Relaxed surfaces of IrTe3 (P21/c)

Miller indices refer to the conventional cell with roughly a = 9.1 Å, b = 6.5 Å, c = 14.4 Å, beta = 108.4°. A slab's termination, or an adsorbate's site, needn't be the most stable one. Unless it was free, the lattice is the bulk crystal's, which may come from another functional.

A (100) slab (16 Ir and 48 Te atoms), relaxed in r2SCAN+rVV10:
64
Lattice="6.4784 0 0 0 14.4929 0 0 0 29.3556" pbc="T T F"
Te 4.126 6.321 7.129
Te 5.591 13.567 7.129
Te 1.022 1.201 7.18
Te 0.711 4.856 7.167
Te 2.217 8.448 7.18
Te 2.528 12.103 7.167
Ir 3.34 0.076 7.821
Te 4.192 2.586 7.828
Ir 6.378 7.323 7.821
Te 5.526 9.833 7.828
Ir 0.094 2.956 9.005
Ir 3.145 10.202 9.005
Te 2.533 3.382 10.028
Te 0.706 10.628 10.028
Te 0.899 6.959 10.115
Te 2.34 14.206 10.115
Te 5.688 1.09 10.658
Te 5.702 4.736 10.719
Te 4.03 8.337 10.658
Te 4.016 11.983 10.719
Ir 3.254 1.505 11.779
Ir 6.464 8.751 11.779
Te 2.376 5.429 12.823
Te 0.863 12.676 12.823
Te 0.82 1.794 12.864
Te 2.419 9.04 12.864
Ir 0.047 4.331 13.216
Ir 3.192 11.577 13.216
Te 4.054 3.319 13.579
Te 5.67 6.877 13.578
Te 5.663 10.565 13.579
Te 4.048 14.123 13.578
Te 2.431 0.37 15.777
Te 0.815 3.928 15.776
Te 0.809 7.616 15.777
Te 2.424 11.174 15.776
Ir 3.287 2.916 16.14
Ir 6.431 10.162 16.14
Te 5.615 1.817 16.532
Te 4.06 5.453 16.491
Te 4.102 9.064 16.532
Te 5.658 12.699 16.491
Ir 0.014 5.742 17.576
Ir 3.225 12.988 17.576
Te 2.463 2.51 18.637
Te 0.777 9.757 18.637
Te 2.449 6.156 18.698
Te 0.791 13.403 18.698
Te 4.138 0.287 19.241
Te 5.579 7.534 19.241
Te 5.772 3.865 19.328
Te 3.946 11.111 19.328
Ir 3.333 4.291 20.351
Ir 6.384 11.537 20.351
Te 0.952 4.66 21.527
Ir 0.101 7.17 21.534
Te 2.287 11.907 21.527
Ir 3.138 14.417 21.534
Te 0.887 0.926 22.227
Te 3.95 2.39 22.188
Te 4.261 6.045 22.176
Te 2.352 8.172 22.227
Te 5.767 9.637 22.188
Te 5.456 13.292 22.176

A (102) slab (24 Ir and 72 Te atoms), relaxed in r2SCAN+rVV10:
96
Lattice="6.4784 0 0 0 26.5435 0 0 0 28.0646" pbc="T T F"
Te 5.282 2.924 7.293
Te 4.436 16.196 7.293
Te 2.026 1.588 7.576
Te 1.213 14.86 7.576
Te 3.867 6.447 7.908
Te 5.851 19.719 7.908
Ir 2.998 4.002 8.071
Ir 0.241 17.273 8.071
Te 0.538 5.08 8.34
Te 2.702 18.351 8.34
Te 3.986 9.939 8.678
Te 5.766 13.083 8.727
Te 5.731 23.21 8.678
Te 3.951 26.354 8.727
Ir 6.193 0.982 8.796
Ir 3.524 14.254 8.796
Te 0.999 8.199 8.882
Te 2.241 21.47 8.882
Te 2.563 12.01 9.903
Te 0.676 25.282 9.903
Ir 3.218 7.83 10.16
Ir 0.021 21.101 10.16
Te 4.002 3.73 10.373
Te 5.716 17.001 10.373
Te 0.809 2.266 10.747
Te 2.43 15.538 10.747
Ir 6.42 4.753 10.893
Ir 3.298 18.025 10.893
Te 5.691 7.331 10.991
Te 4.027 20.603 10.991
Te 2.381 5.7 11.538
Te 0.858 18.972 11.538
Te 5.687 10.869 11.807
Te 4.03 24.14 11.807
Te 2.466 9.23 12.295
Te 0.773 22.502 12.295
Ir 3.267 11.772 12.503
Ir 6.45 25.044 12.503
Te 5.65 1.012 12.697
Te 4.068 14.284 12.697
Te 0.831 12.801 13.041
Te 2.409 26.073 13.041
Ir 6.465 8.703 13.192
Ir 3.252 21.974 13.192
Te 5.664 4.496 13.474
Te 4.054 17.768 13.474
Te 2.352 3.013 13.893
Te 0.888 16.284 13.893
Te 4.127 8.012 14.171
Te 5.591 21.284 14.171
Te 0.815 6.529 14.591
Te 2.424 19.801 14.591
Ir 0.013 2.322 14.872
Ir 3.226 15.594 14.872
Te 4.07 11.495 15.023
Te 5.648 24.767 15.023
Te 0.829 10.013 15.367
Te 2.411 23.284 15.367
Ir 0.028 12.525 15.561
Ir 3.211 25.796 15.561
Te 4.013 1.794 15.769
Te 5.705 15.066 15.769
Te 0.791 0.156 16.258
Te 2.448 13.428 16.258
Te 4.097 5.325 16.527
Te 5.62 18.597 16.527
Te 0.788 3.694 17.073
Te 2.452 16.965 17.073
Ir 0.058 6.272 17.172
Ir 3.181 19.544 17.172
Te 5.669 8.759 17.317
Te 4.048 22.03 17.317
Te 2.476 7.295 17.692
Te 0.763 20.567 17.692
Ir 3.261 3.195 17.904
Ir 6.457 16.467 17.904
Te 5.802 12.287 18.162
Te 3.915 25.558 18.162
Te 5.48 2.826 19.182
Te 4.238 16.098 19.182
Ir 0.285 10.043 19.269
Te 2.527 11.214 19.338
Ir 2.954 23.315 19.269
Te 0.712 24.486 19.338
Te 2.492 1.086 19.386
Te 0.747 14.358 19.386
Te 5.941 5.945 19.725
Te 3.777 19.217 19.725
Ir 3.48 7.023 19.994
Ir 6.237 20.295 19.994
Te 2.612 4.578 20.157
Te 0.627 17.85 20.157
Te 4.452 9.437 20.488
Te 5.265 22.709 20.488
Te 1.197 8.101 20.771
Te 2.042 21.373 20.771

A (001) slab (16 Ir and 48 Te atoms), relaxed in r2SCAN+rVV10:
64
Lattice="9.0736 0 0 0 12.9568 0 0 0 28.1271" pbc="T T F"
Te 3.495 5.668 7.207
Te 1.092 6.962 7.188
Te 8.296 4.57 8.054
Te 6.767 7.073 8.191
Te 9.016 10.688 8.303
Te 6.775 0.704 8.447
Te 3.359 2.222 9.446
Te 3.41 8.802 9.448
Te 5.695 10.45 9.434
Te 5.74 3.906 9.52
Ir 4.593 6.393 9.534
Ir 9.063 6.502 9.588
Ir 4.618 12.885 9.716
Ir 8.989 12.872 9.711
Te 9.048 2.426 10.507
Te 0.012 8.943 10.535
Te 2.264 5.636 10.662
Te 2.261 12.097 10.705
Ir 2.283 3.167 11.727
Ir 6.796 9.687 11.748
Ir 6.79 3.193 11.795
Te 7.949 5.631 11.839
Te 5.661 7.227 11.798
Ir 2.307 9.621 11.766
Te 5.615 0.796 11.882
Te 7.938 12.083 11.904
Te 2.292 0.842 12.943
Te 4.541 4.038 12.891
Te 2.334 7.283 12.946
Te 4.558 10.494 12.882
Te 1.154 4.048 14.019
Te 1.169 10.516 14.036
Te 7.919 2.431 14.108
Te 7.905 8.919 14.091
Te 4.533 2.44 15.236
Te 6.782 5.636 15.184
Te 4.516 8.941 15.245
Te 6.739 12.152 15.181
Te 3.458 5.682 16.245
Te 1.135 7.352 16.223
Te 1.125 0.847 16.288
Ir 2.283 3.285 16.332
Te 3.412 12.208 16.329
Ir 6.791 3.311 16.4
Ir 2.278 9.748 16.379
Ir 6.767 9.814 16.361
Te 6.812 7.339 17.422
Te 6.809 0.842 17.465
Te 0.026 4.052 17.62
Te 9.062 10.493 17.592
Ir 0.085 6.564 18.416
Ir 4.455 6.55 18.411
Ir 0.01 12.933 18.539
Ir 4.48 0.086 18.593
Te 3.334 2.572 18.607
Te 5.715 4.257 18.681
Te 3.379 8.985 18.693
Te 5.663 10.633 18.679
Te 2.299 5.775 19.68
Te 0.058 8.747 19.824
Te 2.307 12.362 19.936
Te 0.777 1.908 20.073
Te 5.579 0.811 20.921
Te 7.982 12.474 20.939

A (011) slab (16 Ir and 48 Te atoms), relaxed in r2SCAN+rVV10:
64
Lattice="9.0736 0 0 4.5221 15.2085 0 0 0 25.6784" pbc="T T F"
Te 10.011 8.145 6.716
Te 10.161 5.465 7.064
Te 10.413 12.904 7.42
Te 6.746 6.305 7.767
Te 6.875 3.544 8.206
Te 3.438 4.615 8.57
Te 4.607 0.578 8.683
Te 8.008 12.159 8.651
Ir 9.09 6.955 8.949
Ir 4.571 6.919 9.116
Te 5.563 9.392 9.114
Te 4.557 13.159 9.074
Te 1.187 1.676 9.159
Ir 6.858 14.518 9.196
Ir 11.325 14.496 9.278
Te 11.294 10.428 9.648
Te 2.287 7.64 10.178
Te 7.952 8.73 10.507
Te 7.943 1.135 10.705
Te 9.059 4.949 10.664
Ir 6.785 3.549 10.836
Ir 2.272 3.576 10.796
Ir 4.461 11.086 10.92
Ir 9.07 11.118 10.918
Te 4.506 2.211 11.027
Te 5.71 5.94 11.173
Te 10.09 13.515 11.312
Te 6.861 14.555 11.71
Te 6.77 11.779 12.132
Te 4.56 9.017 12.526
Te 3.35 5.23 12.588
Te 12.445 12.734 12.699
Te 1.151 2.475 12.979
Te 10.246 9.979 13.091
Te 9.036 6.192 13.152
Te 6.826 3.43 13.546
Te 6.735 0.654 13.968
Te 3.506 1.693 14.366
Te 7.885 9.269 14.505
Te 9.089 12.998 14.652
Ir 4.526 4.09 14.76
Ir 9.135 4.123 14.759
Ir 6.811 11.659 14.842
Ir 11.323 11.632 14.883
Te 4.537 10.259 15.015
Te 5.652 14.074 14.973
Te 5.644 6.478 15.171
Te 11.309 7.569 15.5
Te 2.302 4.78 16.03
Ir 2.27 0.712 16.4
Ir 6.738 0.691 16.483
Te 12.408 13.532 16.52
Te 9.038 2.05 16.605
Te 8.033 5.816 16.564
Ir 9.024 8.289 16.562
Ir 4.506 8.254 16.729
Te 5.588 3.049 17.028
Te 8.989 14.63 16.995
Te 10.157 10.593 17.109
Te 6.721 11.664 17.473
Te 6.85 8.903 17.911
Te 3.183 2.304 18.259
Te 3.435 9.744 18.614
Te 3.584 7.063 18.963
